Relaxed structures: Fm-3m TiN(100) on P4/nmm BaZrN2(001)

2 cells of TiN(100) on 1 of BaZrN2(001), with [010] along [100]; the film is strained by −1.7% and −1.7% in the plane and +0.8% along its normal. The learned potential PET-MAD placed the film on the substrate, for up to three pairs of terminations. DFT then relaxed up to 6 Å on each side of the interface, with the rest of the substrate held and the rest of the film rigid, and the same atoms of each slab alone.

The interface (6 Ba, 24 N, 12 Ti and 6 Zr atoms), relaxed in r2SCAN+rVV10:
48
Lattice="4.1627 0 0 0 4.1627 0 0 0 50.4" pbc="T T F"
Ba 0.007 2.078 7.363
N 2.077 4.157 7.711
Zr 2.082 4.161 9.687
N 2.081 2.079 10.424
N 0.002 4.159 10.421
Zr 0 2.081 11.144
N 0 2.081 13.134
Ba 2.081 0 13.317
Ba 0 2.081 15.861
N 2.081 0 16.044
Zr 2.081 0 18.036
N 0 0 18.77
N 2.081 2.081 18.77
Zr 0 2.081 19.504
N 0 2.081 21.495
Ba 2.081 0 21.678
Ba 0 2.081 24.223
N 2.081 0 24.406
Zr 2.081 0 26.396
N 0 0 27.149
N 2.081 2.081 27.149
Zr 0 2.082 27.817
Ba 2.082 0 29.734
N 0 2.082 29.888
Ti 0 2.082 31.879
N 0 0.001 32.275
N 2.081 2.082 32.275
Ti 2.081 0.001 32.583
Ti 0 0.001 34.516
N 2.082 0.001 34.51
N 0 2.082 34.457
Ti 2.081 2.082 34.516
N 0 0.001 36.649
Ti 2.081 0.001 36.593
Ti 0 2.082 36.615
N 2.082 2.082 36.649
N 2.082 0 38.747
N 0 2.081 38.747
Ti 4.162 0.001 38.781
Ti 2.081 2.082 38.781
N 2.08 2.079 40.89
Ti 4.16 2.079 40.868
Ti 2.078 4.161 40.868
N 4.161 4.16 40.89
Ti 2.08 2.079 42.887
Ti 4.162 4.16 42.887
N 2.081 0 43.089
N 0 2.081 43.089

The strained slab of Fm-3m TiN(100) alone (12 N and 12 Ti atoms), relaxed in r2SCAN+rVV10:
24
Lattice="4.1627 0 0 0 4.1627 0 0 0 24" pbc="T T F"
N 2.08 2.08 6.629
N 4.161 4.161 6.629
Ti 4.161 2.08 6.804
Ti 2.08 4.161 6.804
N 4.161 2.08 8.784
N 2.08 4.162 8.784
Ti 2.08 2.08 8.858
Ti 4.161 4.162 8.858
Ti 4.161 2.08 10.907
Ti 2.08 4.162 10.907
N 2.08 2.081 10.973
N 4.161 4.162 10.973
N 0 2.08 13.05
N 2.081 4.162 13.05
Ti 4.161 0 13.083
Ti 2.08 2.081 13.083
N 2.079 2.078 15.192
Ti 4.159 2.078 15.17
Ti 2.078 4.16 15.17
N 4.161 4.16 15.192
Ti 2.08 2.078 17.189
Ti 4.161 4.159 17.189
N 4.162 2.08 17.392
N 2.08 4.162 17.392
